Relaxed structures from a DFT study of interstitial H in a stack of monoclinic ZrO2(010) between TiN(001) electrodes with 5.5 more O per nm²

They can include metastable forms and reference structures, such as a clean host or a free molecule. Learned potentials proposed many of the starting structures, and made any amorphous part.

A periodic cell (HN60O124Ti60Zr56), relaxed in r2SCAN:
301
Lattice="10.6607 0 0 3.6445 10.1684 0 0.5174 -0.2549 30.6042" pbc="T T T"
Ti 5.844 7.708 0.017
Ti 8.297 9.283 0.012
N 11.264 2.248 0.117
N 11.963 6.402 0.144
Ti 9.874 6.656 0.073
N 6.123 9.848 0.117
N 8.94 0.424 0.204
N 4.841 1.318 0.152
N 7.218 3.036 0.163
N 3.06 3.895 0.201
N 5.416 5.627 0.195
N 7.848 7.24 0.235
N 3.687 8.144 0.198
N 10.232 8.946 0.231
N 9.574 4.696 0.255
Ti 11.332 2.152 2.148
N 0.369 0.085 2.228
Ti 8.984 0.5 2.208
N 6.889 0.923 2.202
Ti 4.803 1.351 2.188
N 2.742 1.765 2.201
N 9.269 2.591 2.199
Ti 7.212 3.021 2.223
N 5.125 3.47 2.174
Ti 3.045 3.833 2.232
N 11.662 4.291 2.172
N 7.505 5.143 2.225
N 3.374 6.027 2.187
N 9.908 6.821 2.218
N 5.768 7.723 2.198
Ti 3.695 8.195 2.222
N 12.286 8.54 2.197
N 8.155 9.39 2.168
Ti 6.063 9.887 2.187
Ti 9.586 4.67 2.262
Ti 5.429 5.585 2.263
Ti 11.979 6.417 2.254
Ti 7.841 7.251 2.277
Ti 10.233 8.983 2.269
N 4.814 1.341 4.32
Ti 2.745 1.756 4.334
N 11.346 2.185 4.323
Ti 9.283 2.597 4.345
N 7.207 3.034 4.328
Ti 5.124 3.453 4.329
N 3.062 3.881 4.333
Ti 11.672 4.278 4.306
Ti 7.512 5.141 4.349
N 5.445 5.59 4.341
Ti 3.376 6.01 4.308
N 11.973 6.415 4.337
Ti 9.903 6.83 4.346
Ti 5.757 7.724 4.323
N 3.691 8.135 4.348
N 10.215 8.964 4.347
Ti 8.145 9.404 4.288
N 6.075 9.826 4.324
Ti 0.357 0.094 4.381
N 8.956 0.501 4.351
Ti 6.892 0.922 4.352
N 9.592 4.711 4.352
N 7.831 7.272 4.358
Ti 12.287 8.556 4.357
Ti 4.804 1.307 6.443
Ti 7.235 3.026 6.427
Ti 3.052 3.884 6.447
Ti 9.603 4.677 6.443
Ti 5.431 5.621 6.427
Ti 11.996 6.394 6.425
Ti 7.812 7.308 6.436
Ti 10.183 8.985 6.435
N 0.342 0.082 6.516
Ti 8.95 0.542 6.464
N 6.886 0.923 6.489
N 2.757 1.761 6.451
Ti 11.35 2.205 6.487
N 9.286 2.603 6.493
N 5.146 3.464 6.451
N 11.669 4.299 6.502
N 7.521 5.157 6.467
N 3.377 6.011 6.491
N 9.897 6.832 6.49
N 5.75 7.716 6.492
Ti 3.697 8.111 6.452
N 12.279 8.558 6.499
N 8.137 9.393 6.457
Ti 6.082 9.824 6.479
N 4.861 1.412 8.414
N 3.129 3.844 8.439
N 5.473 5.571 8.425
N 11.96 6.476 8.418
N 5.973 9.831 8.437
N 11.396 2.169 8.476
N 7.224 3.033 8.515
N 9.57 4.69 8.468
N 7.854 7.282 8.511
N 10.184 8.951 8.47
N 8.924 0.555 8.607
Ti 5.155 3.478 8.571
Ti 9.927 6.745 8.637
N 3.668 8.114 8.582
Ti 0.317 0.154 8.716
Ti 6.894 0.972 8.672
Ti 7.464 5.168 8.717
Ti 12.247 8.501 8.67
Ti 5.717 7.757 8.787
Ti 11.749 4.259 8.947
Ti 3.343 6.005 8.902
Ti 2.891 1.639 9.017
Ti 9.318 2.699 9.04
Ti 8.273 9.214 9.036
O 3.709 0.392 10.279
O 2.082 5.168 10.327
O 5.093 3.395 10.533
O 10.661 3.565 10.474
O 7.463 5.072 10.546
O 10.14 6.26 10.513
O 6.095 8.129 10.531
O 10.728 0.557 10.638
O 6.789 0.826 10.609
O 4.321 6.112 10.581
O 12.006 8.594 10.574
O 2.471 2.505 10.684
O 8.933 8.618 10.756
O 8.549 2.527 10.952
Zr 8.777 0.291 11.482
Zr 3.524 4.411 11.528
Zr 9.13 4.659 11.55
Zr 6.413 2.512 11.846
Zr 11.521 2.162 11.937
Zr 10.58 7.616 11.957
Zr 7.851 9.791 11.977
Zr 5.229 7.219 12.11
O 4.884 1.302 12.819
O 9.09 6.287 12.843
O 3.654 6.069 12.928
O 10.04 1.098 12.998
O 2.157 0.965 13.121
O 2.256 3.586 13.063
O 10.33 3.634 13.103
O 4.976 3.702 13.125
O 7.662 3.719 13.1
O 4.154 8.596 13.134
O 12.046 8.888 13.052
O 7.462 1.124 13.171
O 6.741 8.606 13.175
O 11.632 6.334 13.297
O 9.398 8.826 13.257
O 6.393 6.185 13.387
Zr 3.568 2.292 14.114
Zr 13.3 7.405 14.057
Zr 8.919 2.338 14.171
Zr 8.044 7.314 14.227
Zr 6.215 4.567 14.587
Zr 11.56 4.641 14.557
Zr 5.357 9.622 14.56
Zr 10.75 9.714 14.635
O 3.444 0.585 15.297
O 8.717 0.662 15.439
O 2.515 5.731 15.356
O 7.891 5.67 15.414
O 2.118 3.21 15.678
O 4.761 3.203 15.668
O 7.437 3.194 15.717
O 10.127 3.242 15.676
O 3.924 8.287 15.656
O 6.576 8.295 15.743
O 9.259 8.301 15.739
O 11.92 8.317 15.7
O 0.776 0.628 15.972
O 6.081 0.653 16.027
O 5.238 5.671 16.044
O 10.56 5.705 16.02
Zr 3.503 4.635 16.741
Zr 13.419 9.657 16.741
Zr 8.888 4.581 16.801
Zr 8.019 9.688 16.775
Zr 6.083 2.412 17.144
Zr 11.52 2.319 17.191
Zr 5.332 7.384 17.208
Zr 10.656 7.396 17.207
H 7.601 0.562 17.817
O 4.479 1.241 17.945
O 9.808 1.225 17.941
O 3.591 6.329 17.912
O 8.953 6.295 17.949
O 2.274 3.703 18.247
O 12.097 8.813 18.25
O 7.599 3.614 18.287
O 4.929 3.73 18.329
O 10.29 3.702 18.34
O 4.116 8.788 18.319
O 6.778 8.775 18.273
O 9.439 8.775 18.37
O 7.18 1.092 18.51
O 1.804 1.222 18.639
O 6.274 6.297 18.674
O 11.601 6.334 18.688
Zr 3.498 2.317 19.387
Zr 8.91 2.319 19.42
Zr 7.99 7.379 19.391
Zr 13.342 7.4 19.382
Zr 6.226 4.588 19.842
Zr 11.567 4.611 19.83
Zr 5.375 9.679 19.829
Zr 10.691 9.561 19.914
O 3.438 0.591 20.54
O 8.748 0.576 20.531
O 7.959 5.644 20.53
O 2.647 5.666 20.511
O 2.124 3.211 20.935
O 4.792 3.196 20.866
O 7.463 3.173 20.944
O 10.123 3.202 20.87
O 9.266 8.249 20.906
O 11.934 8.249 20.949
O 3.938 8.29 20.869
O 6.599 8.278 20.936
O 0.756 0.61 21.246
O 6.105 0.589 21.224
O 5.306 5.658 21.306
O 10.625 5.656 21.308
Zr 3.574 4.583 22.009
Zr 8.898 4.58 22.031
Zr 8.023 9.662 22.006
Zr 13.384 9.683 22.005
Zr 6.188 2.309 22.443
Zr 11.518 2.327 22.445
Zr 5.341 7.381 22.461
Zr 10.661 7.363 22.475
O 4.497 1.2 23.14
O 3.611 6.301 23.145
O 9.809 1.216 23.186
O 8.933 6.3 23.162
O 2.309 3.705 23.492
O 4.982 3.684 23.545
O 7.65 3.692 23.532
O 10.31 3.708 23.535
O 4.089 8.769 23.522
O 6.76 8.758 23.477
O 9.424 8.77 23.536
O 12.092 8.775 23.467
O 1.833 1.21 23.795
O 7.162 1.237 23.856
O 6.26 6.287 23.93
O 11.631 6.289 23.893
Zr 3.524 2.291 24.596
Zr 7.961 7.363 24.634
Zr 13.307 7.362 24.61
Zr 8.887 2.321 24.659
Zr 5.308 9.717 25.032
Zr 10.672 9.703 24.991
Zr 6.272 4.554 25.117
Zr 11.606 4.606 25.106
O 3.339 0.596 25.732
O 7.922 5.703 25.83
O 8.64 0.685 25.871
O 2.623 5.673 25.879
O 4.835 3.122 26.078
O 2.196 3.154 26.14
O 10.215 3.266 26.058
O 3.845 8.294 26.053
O 9.2 8.277 26.096
O 11.887 8.372 26.088
O 6.493 8.324 26.177
O 5.879 0.532 26.342
O 11.247 0.67 26.309
O 7.524 3.221 26.296
O 10.576 5.828 26.414
O 5.203 5.597 26.47
Zr 7.892 9.64 27.236
Zr 3.624 4.403 27.307
Zr 9.089 4.666 27.294
Zr 13.315 9.669 27.26
Zr 5.12 7.329 27.543
Zr 6.214 2.106 27.574
Zr 10.59 7.644 27.616
Zr 11.57 2.245 27.656
O 4.434 1.135 28.374
O 4.208 8.923 28.463
O 10.034 3.308 28.587
O 2.066 3.783 28.633
O 12.265 8.381 28.641
O 2.094 0.796 28.665
O 7.448 0.954 28.688
O 10.213 0.974 28.699
O 5.274 3.515 28.7
O 3.902 5.989 28.671
O 9.155 8.791 28.671
O 7.767 4.825 28.769
O 10.137 6.155 28.819
O 6.588 7.628 28.791
Ti 0.763 -0.118 29.979
Ti 3.352 1.235 30.064
Ti 9.805 2.395 30.274
Ti 7.399 0.764 30.491
Ti 12.302 4.016 30.547
Ti 7.963 4.886 30.535
Ti 5.521 3.334 30.594
Ti 3.895 5.897 30.591
Ti 12.684 8.3 30.573

A periodic cell (HN60O124Ti60Zr56), relaxed in r2SCAN:
301
Lattice="10.6607 0 0 3.6445 10.1684 0 0.5174 -0.2549 30.6042" pbc="T T T"
Ti 5.847 7.708 0.014
Ti 8.301 9.281 0.007
N 11.266 2.25 0.12
N 11.968 6.402 0.147
Ti 9.882 6.657 0.069
N 6.13 9.848 0.117
N 8.944 0.42 0.205
N 4.848 1.317 0.155
N 7.226 3.035 0.164
N 3.065 3.892 0.203
N 5.421 5.626 0.198
N 7.852 7.24 0.236
N 3.692 8.14 0.201
N 10.237 8.944 0.232
N 9.581 4.695 0.256
Ti 11.338 2.15 2.147
N 0.376 0.083 2.229
Ti 8.991 0.497 2.207
N 6.896 0.921 2.204
Ti 4.811 1.349 2.188
N 2.749 1.763 2.201
N 9.276 2.59 2.204
Ti 7.22 3.019 2.223
N 5.132 3.468 2.176
Ti 3.052 3.831 2.233
N 11.669 4.289 2.175
N 7.513 5.141 2.227
N 3.381 6.024 2.189
N 9.915 6.821 2.22
N 5.774 7.72 2.199
Ti 3.701 8.193 2.221
N 12.293 8.538 2.2
N 8.162 9.388 2.168
Ti 6.07 9.886 2.186
Ti 9.594 4.669 2.264
Ti 5.436 5.582 2.264
Ti 11.986 6.417 2.255
Ti 7.849 7.25 2.277
Ti 10.242 8.98 2.269
N 4.824 1.338 4.318
Ti 2.754 1.753 4.334
N 11.355 2.182 4.323
Ti 9.293 2.595 4.349
N 7.217 3.031 4.329
Ti 5.134 3.45 4.331
N 3.072 3.877 4.332
Ti 11.681 4.275 4.308
N 5.454 5.587 4.34
Ti 3.385 6.007 4.309
N 11.982 6.412 4.337
Ti 9.912 6.828 4.35
Ti 5.766 7.721 4.322
N 3.7 8.132 4.348
N 10.224 8.961 4.347
Ti 8.154 9.402 4.288
N 6.084 9.823 4.322
Ti 0.366 0.091 4.382
N 8.965 0.497 4.352
Ti 6.903 0.919 4.355
N 9.602 4.708 4.354
Ti 7.521 5.138 4.351
N 7.839 7.27 4.357
Ti 12.296 8.554 4.362
Ti 4.815 1.301 6.438
Ti 7.245 3.022 6.429
Ti 3.065 3.881 6.444
Ti 9.612 4.673 6.444
Ti 5.441 5.618 6.425
Ti 12.009 6.39 6.423
Ti 7.819 7.308 6.436
Ti 10.189 8.982 6.436
N 8.148 9.39 6.449
N 0.355 0.076 6.515
Ti 8.963 0.536 6.465
N 6.898 0.918 6.489
N 2.77 1.755 6.454
Ti 11.364 2.201 6.487
N 9.297 2.599 6.503
N 5.157 3.46 6.452
N 11.68 4.295 6.506
N 7.531 5.154 6.468
N 3.389 6.008 6.49
N 9.906 6.829 6.491
N 5.761 7.712 6.49
Ti 3.711 8.103 6.452
N 12.289 8.553 6.501
Ti 6.095 9.817 6.471
N 4.873 1.399 8.414
N 3.144 3.843 8.435
N 5.484 5.567 8.425
N 11.973 6.469 8.417
N 5.998 9.821 8.437
N 11.415 2.158 8.467
N 7.235 3.029 8.515
N 9.574 4.693 8.471
N 7.862 7.282 8.517
N 10.192 8.945 8.474
N 8.939 0.546 8.613
Ti 5.164 3.475 8.569
Ti 9.934 6.746 8.621
N 3.681 8.109 8.583
Ti 0.333 0.142 8.706
Ti 6.906 0.967 8.66
Ti 7.47 5.164 8.711
Ti 12.26 8.491 8.66
Ti 5.735 7.757 8.795
Ti 11.772 4.259 8.931
Ti 3.36 6.001 8.905
Ti 2.915 1.62 8.997
Ti 9.341 2.698 9.016
Ti 8.285 9.214 9.06
O 3.717 0.395 10.294
O 2.096 5.162 10.326
O 10.683 3.552 10.444
O 5.109 3.385 10.533
O 7.464 5.066 10.549
O 10.152 6.268 10.512
O 6.092 8.126 10.543
O 10.757 0.544 10.623
O 6.814 0.827 10.598
O 4.342 6.096 10.584
O 12.011 8.584 10.572
O 2.506 2.512 10.672
O 8.927 8.628 10.778
O 8.575 2.53 10.967
Zr 8.794 0.273 11.446
Zr 3.536 4.401 11.527
Zr 9.154 4.67 11.509
Zr 6.437 2.506 11.834
Zr 11.583 2.148 11.897
Zr 10.577 7.624 11.963
Zr 7.824 9.797 12.009
Zr 5.229 7.202 12.12
O 9.076 6.275 12.836
O 4.933 1.28 12.853
O 3.634 6.07 12.921
O 10.113 1.062 12.978
O 10.389 3.644 13.04
O 12.046 8.895 13.047
O 2.217 0.923 13.079
O 7.521 1.123 13.133
O 2.287 3.56 13.071
O 4.993 3.691 13.122
O 7.68 3.712 13.122
O 4.157 8.585 13.135
O 6.745 8.556 13.188
O 11.62 6.344 13.311
O 9.385 8.812 13.268
O 6.35 6.145 13.433
Zr 9.03 2.357 14.03
Zr 3.596 2.281 14.138
Zr 13.297 7.413 14.064
Zr 8.034 7.262 14.242
Zr 6.202 4.525 14.606
Zr 11.585 4.649 14.565
Zr 5.343 9.614 14.566
Zr 10.714 9.741 14.612
O 3.416 0.568 15.301
O 7.891 5.541 15.395
O 2.525 5.733 15.362
O 8.656 0.779 15.456
O 10.153 3.266 15.62
O 2.144 3.205 15.682
O 4.797 3.189 15.68
O 3.883 8.311 15.667
O 6.552 8.269 15.746
O 9.227 8.263 15.731
O 11.893 8.39 15.688
O 7.525 2.966 15.791
H 7.911 1.995 15.867
O 0.744 0.639 15.951
O 6.039 0.633 16.026
O 10.581 5.727 16.027
O 5.243 5.664 16.051
Zr 3.52 4.616 16.751
Zr 8.947 4.599 16.846
Zr 7.994 9.653 16.771
Zr 13.362 9.696 16.77
Zr 11.52 2.316 17.188
Zr 5.295 7.387 17.222
Zr 10.652 7.43 17.215
Zr 6.057 2.288 17.328
O 9.789 1.255 17.917
O 3.577 6.322 17.918
O 8.947 6.32 17.941
O 4.406 1.211 17.958
O 2.257 3.705 18.247
O 12.089 8.795 18.248
O 7.583 3.702 18.275
O 10.284 3.703 18.321
O 4.079 8.806 18.32
O 6.746 8.779 18.274
O 9.416 8.798 18.345
O 4.897 3.706 18.364
O 1.766 1.228 18.654
O 7.095 1.223 18.69
O 6.246 6.317 18.688
O 11.577 6.332 18.686
Zr 3.458 2.329 19.419
Zr 8.831 2.307 19.396
Zr 7.976 7.4 19.403
Zr 13.311 7.404 19.39
Zr 11.54 4.613 19.832
Zr 5.354 9.679 19.836
Zr 10.684 9.667 19.849
Zr 6.212 4.605 19.851
O 3.427 0.593 20.541
O 8.773 0.589 20.526
O 2.62 5.667 20.52
O 7.945 5.668 20.529
O 2.101 3.211 20.937
O 4.768 3.202 20.887
O 10.093 3.212 20.86
O 3.927 8.287 20.87
O 6.586 8.285 20.942
O 9.251 8.282 20.884
O 11.92 8.284 20.934
O 7.439 3.21 20.967
O 0.756 0.603 21.267
O 6.113 0.583 21.294
O 5.287 5.669 21.316
O 10.606 5.67 21.302
Zr 3.555 4.595 22.017
Zr 8.883 4.587 22.025
Zr 8.019 9.672 22.009
Zr 13.365 9.681 22
Zr 11.488 2.331 22.442
Zr 10.646 7.395 22.444
Zr 6.169 2.321 22.451
Zr 5.327 7.392 22.465
O 4.466 1.216 23.146
O 8.917 6.32 23.149
O 9.779 1.226 23.181
O 3.596 6.312 23.152
O 2.286 3.716 23.491
O 7.635 3.707 23.544
O 10.29 3.719 23.533
O 4.072 8.778 23.526
O 6.746 8.768 23.485
O 9.41 8.78 23.538
O 12.074 8.791 23.467
O 4.96 3.7 23.56
O 1.803 1.228 23.811
O 7.135 1.262 23.887
O 6.246 6.296 23.935
O 11.611 6.309 23.882
Zr 3.504 2.303 24.597
Zr 7.953 7.367 24.625
Zr 13.287 7.375 24.606
Zr 8.871 2.33 24.657
Zr 5.295 9.725 25.03
Zr 10.657 9.712 24.988
Zr 6.26 4.561 25.117
Zr 11.588 4.622 25.092
O 3.323 0.607 25.741
O 7.909 5.712 25.833
O 8.629 0.694 25.878
O 2.604 5.684 25.878
O 4.821 3.128 26.087
O 2.179 3.171 26.14
O 10.204 3.275 26.055
O 3.83 8.303 26.056
O 9.185 8.284 26.097
O 11.873 8.382 26.091
O 6.479 8.335 26.184
O 5.864 0.535 26.347
O 11.235 0.675 26.316
O 7.514 3.233 26.307
O 10.558 5.839 26.409
O 5.186 5.607 26.469
Zr 7.879 9.647 27.233
Zr 3.608 4.417 27.296
Zr 9.077 4.67 27.286
Zr 13.303 9.679 27.259
Zr 5.111 7.338 27.539
Zr 6.208 2.109 27.571
Zr 10.578 7.648 27.61
Zr 11.563 2.253 27.651
O 4.429 1.14 28.382
O 4.196 8.927 28.47
O 10.03 3.314 28.585
O 2.065 3.785 28.637
O 12.259 8.381 28.641
O 2.089 0.8 28.667
O 7.445 0.955 28.687
O 10.211 0.983 28.704
O 5.281 3.518 28.707
O 3.898 5.992 28.674
O 9.147 8.794 28.674
O 7.769 4.835 28.775
O 10.144 6.16 28.822
O 6.581 7.628 28.791
Ti 0.763 -0.113 29.976
Ti 3.355 1.237 30.063
Ti 9.806 2.401 30.27
Ti 7.402 0.764 30.488
Ti 12.306 4.014 30.545
Ti 7.968 4.889 30.537
Ti 5.527 3.335 30.588
Ti 3.9 5.895 30.589
Ti 12.688 8.299 30.561

A periodic cell (HN60O124Ti60Zr56), relaxed in HSE06:
301
Lattice="10.6607 0 0 3.6445 10.1684 0 0.5174 -0.2549 30.6042" pbc="T T T"
Ti 4.984 3.644 0.014
Ti 3.366 6.174 0.012
Ti 8.307 9.223 0.021
Ti 9.869 6.652 0.093
Ti 5.821 7.696 0.056
N 6.151 9.851 0.12
N 8.928 0.42 0.213
N 4.849 1.319 0.175
N 11.182 2.306 0.153
N 7.205 3.055 0.196
N 3.046 3.929 0.225
N 5.397 5.637 0.213
N 11.955 6.411 0.168
N 3.67 8.155 0.22
N 10.226 8.947 0.245
N 9.552 4.706 0.274
N 7.849 7.245 0.255
N 0.365 0.094 2.24
Ti 8.962 0.516 2.214
N 6.874 0.941 2.209
Ti 4.807 1.355 2.197
N 2.732 1.771 2.21
Ti 11.293 2.158 2.152
N 9.246 2.61 2.22
N 5.107 3.485 2.182
N 11.651 4.306 2.178
N 7.489 5.16 2.241
N 3.362 6.048 2.192
N 9.902 6.829 2.23
N 5.753 7.736 2.206
Ti 3.68 8.241 2.232
N 12.28 8.551 2.204
N 8.144 9.397 2.168
Ti 6.067 9.922 2.207
Ti 7.213 3.026 2.255
Ti 3.005 3.812 2.264
Ti 9.6 4.678 2.305
Ti 5.392 5.598 2.305
Ti 11.976 6.433 2.287
Ti 7.843 7.264 2.316
Ti 10.22 8.999 2.301
N 8.943 0.513 4.346
N 4.8 1.354 4.327
Ti 2.73 1.76 4.341
N 11.338 2.195 4.321
N 7.19 3.052 4.33
Ti 5.105 3.476 4.326
N 3.056 3.891 4.335
Ti 11.671 4.274 4.315
Ti 7.485 5.162 4.349
Ti 3.379 6.028 4.306
N 11.96 6.422 4.341
Ti 5.758 7.729 4.32
N 3.68 8.148 4.349
Ti 8.152 9.406 4.289
N 6.062 9.836 4.331
Ti 0.325 0.109 4.389
Ti 6.896 0.932 4.365
Ti 9.27 2.603 4.36
N 9.579 4.723 4.356
N 5.437 5.606 4.354
Ti 9.886 6.847 4.351
N 7.822 7.283 4.372
Ti 12.266 8.579 4.361
N 10.208 8.975 4.359
Ti 8.921 0.561 6.442
N 2.747 1.768 6.432
Ti 7.231 3.042 6.401
N 5.138 3.485 6.445
Ti 3.027 3.887 6.417
Ti 9.62 4.685 6.403
Ti 5.399 5.652 6.404
Ti 12.01 6.398 6.396
Ti 7.802 7.33 6.423
Ti 3.694 8.115 6.437
Ti 10.156 8.989 6.423
N 0.32 0.1 6.505
N 6.87 0.943 6.503
Ti 4.797 1.309 6.452
Ti 11.33 2.222 6.463
N 9.27 2.614 6.504
N 11.663 4.306 6.509
N 7.514 5.163 6.463
N 3.37 6.028 6.488
N 9.899 6.831 6.486
N 5.734 7.738 6.503
N 12.275 8.566 6.505
N 8.124 9.408 6.463
Ti 6.09 9.834 6.482
N 4.843 1.479 8.397
N 11.38 2.175 8.45
N 3.125 3.844 8.416
N 5.452 5.598 8.419
N 11.964 6.469 8.413
N 5.905 9.878 8.428
N 7.206 3.052 8.501
Ti 5.117 3.518 8.545
N 9.575 4.704 8.455
N 7.871 7.281 8.507
N 10.19 8.931 8.465
N 8.903 0.58 8.585
Ti 6.915 1.05 8.649
Ti 9.959 6.675 8.601
N 3.655 8.116 8.568
Ti 0.288 0.204 8.675
Ti 7.454 5.162 8.681
Ti 12.252 8.482 8.655
Ti 5.661 7.757 8.777
Ti 11.76 4.239 8.914
Ti 3.34 5.994 8.898
Ti 2.923 1.579 9.018
Ti 9.319 2.721 8.996
Ti 8.356 9.107 9.047
O 3.77 0.308 10.224
O 2.096 5.104 10.31
O 10.659 3.55 10.441
O 5.086 3.42 10.533
O 7.485 5.098 10.5
O 10.178 6.258 10.506
O 6.044 8.104 10.509
O 10.692 0.581 10.621
O 6.79 0.854 10.589
O 4.291 6.114 10.597
O 12.003 8.621 10.564
O 2.474 2.417 10.666
O 8.961 8.582 10.777
O 8.533 2.555 10.952
Zr 8.761 0.319 11.459
Zr 3.529 4.424 11.542
Zr 9.141 4.679 11.491
Zr 6.399 2.517 11.828
Zr 11.532 2.151 11.909
Zr 10.597 7.609 11.946
Zr 7.862 9.782 11.963
Zr 5.224 7.211 12.121
O 4.867 1.295 12.788
O 9.09 6.297 12.811
O 3.65 6.074 12.934
O 10.021 1.136 12.98
O 2.268 3.571 13.057
O 4.983 3.684 13.139
O 10.343 3.676 13.06
O 7.647 3.75 13.072
O 12.044 8.902 13.062
O 2.135 0.967 13.151
O 7.466 1.148 13.179
O 4.169 8.576 13.174
O 6.753 8.592 13.153
O 9.399 8.822 13.245
O 11.641 6.353 13.324
O 6.368 6.175 13.42
Zr 3.581 2.284 14.129
Zr 8.932 2.447 14.059
Zr 13.309 7.4 14.078
Zr 8.035 7.277 14.211
Zr 6.216 4.532 14.621
Zr 11.588 4.642 14.563
Zr 5.383 9.613 14.577
Zr 10.701 9.683 14.599
O 3.473 0.557 15.28
O 7.906 5.631 15.392
O 2.532 5.72 15.369
O 8.734 0.752 15.482
O 10.141 3.249 15.624
O 7.471 3.141 15.73
O 2.128 3.204 15.679
O 4.772 3.193 15.677
O 3.937 8.264 15.687
O 6.594 8.279 15.746
O 9.278 8.28 15.704
O 11.943 8.397 15.706
O 0.789 0.584 15.994
O 6.119 0.627 16.015
O 10.582 5.706 16.019
O 5.259 5.651 16.065
H 8.406 1.323 16.187
Zr 3.534 4.609 16.755
Zr 8.917 4.584 16.8
Zr 13.476 9.573 16.847
Zr 8.047 9.664 16.77
Zr 6.136 2.326 17.246
Zr 11.534 2.293 17.184
Zr 5.358 7.352 17.222
Zr 10.677 7.388 17.217
O 4.461 1.217 17.922
O 9.795 1.218 17.88
O 3.623 6.309 17.933
O 8.978 6.302 17.94
O 2.293 3.674 18.245
O 7.626 3.68 18.275
O 10.305 3.664 18.311
O 12.143 8.738 18.266
O 4.135 8.77 18.328
O 6.803 8.755 18.271
O 9.47 8.772 18.332
O 4.949 3.689 18.351
O 7.139 1.214 18.647
O 1.798 1.212 18.652
O 6.296 6.295 18.687
O 11.616 6.291 18.678
Zr 3.507 2.302 19.39
Zr 8.853 2.286 19.378
Zr 8.015 7.375 19.398
Zr 13.336 7.351 19.415
Zr 11.557 4.576 19.827
Zr 5.403 9.673 19.846
Zr 10.716 9.672 19.835
Zr 6.238 4.585 19.851
O 3.461 0.575 20.528
O 8.798 0.571 20.513
O 2.621 5.641 20.538
O 7.958 5.652 20.539
O 2.122 3.192 20.931
O 4.787 3.194 20.88
O 10.111 3.198 20.854
O 3.949 8.277 20.869
O 6.611 8.281 20.947
O 9.277 8.278 20.872
O 11.939 8.279 20.934
O 7.458 3.196 20.962
O 0.783 0.581 21.265
O 6.132 0.572 21.279
O 10.618 5.649 21.288
O 5.294 5.653 21.303
Zr 3.58 4.569 22.015
Zr 8.908 4.566 22.017
Zr 8.055 9.657 22.007
Zr 13.396 9.667 21.994
Zr 11.514 2.309 22.44
Zr 10.674 7.37 22.432
Zr 6.189 2.299 22.451
Zr 5.351 7.368 22.463
O 4.492 1.2 23.142
O 8.954 6.295 23.146
O 9.808 1.209 23.171
O 3.63 6.287 23.154
O 2.311 3.688 23.488
O 7.657 3.68 23.541
O 10.315 3.689 23.529
O 6.787 8.732 23.486
O 4.109 8.751 23.523
O 9.451 8.754 23.521
O 12.114 8.759 23.462
O 4.984 3.669 23.562
O 1.827 1.208 23.811
O 7.166 1.234 23.871
O 6.279 6.274 23.928
O 11.636 6.291 23.881
Zr 3.514 2.284 24.596
Zr 8.886 2.307 24.644
Zr 7.985 7.33 24.609
Zr 13.314 7.347 24.6
Zr 5.331 9.708 25.035
Zr 10.703 9.688 24.976
Zr 6.269 4.551 25.124
Zr 11.591 4.61 25.098
O 3.35 0.59 25.729
O 7.919 5.691 25.83
O 8.662 0.668 25.855
O 2.607 5.667 25.875
O 3.862 8.281 26.049
O 4.807 3.127 26.095
O 2.174 3.165 26.145
O 10.192 3.265 26.052
O 9.236 8.259 26.069
O 11.906 8.365 26.092
O 6.516 8.326 26.207
O 5.909 0.519 26.336
O 11.275 0.651 26.322
O 7.501 3.22 26.315
O 10.565 5.805 26.431
O 5.196 5.592 26.479
Zr 7.96 9.611 27.177
Zr 13.341 9.652 27.235
Zr 3.6 4.422 27.308
Zr 9.074 4.649 27.294
Zr 6.174 2.109 27.573
Zr 5.126 7.318 27.558
Zr 10.611 7.628 27.623
Zr 11.562 2.246 27.658
O 4.43 1.059 28.382
O 4.22 8.932 28.468
O 10.044 3.316 28.595
O 2.061 3.788 28.646
O 12.263 8.403 28.649
O 2.049 0.87 28.735
O 7.399 1.016 28.728
O 10.194 0.961 28.678
O 5.246 3.484 28.728
O 3.901 5.989 28.681
O 9.152 8.744 28.66
O 7.807 4.831 28.807
O 6.544 7.57 28.844
O 10.188 6.169 28.851
Ti 0.694 -0.072 29.933
Ti 3.41 1.163 30.063
Ti 9.797 2.51 30.31
Ti 7.381 0.82 30.508
Ti 12.328 4.028 30.55
Ti 7.939 4.917 30.572
Ti 12.653 8.312 30.59
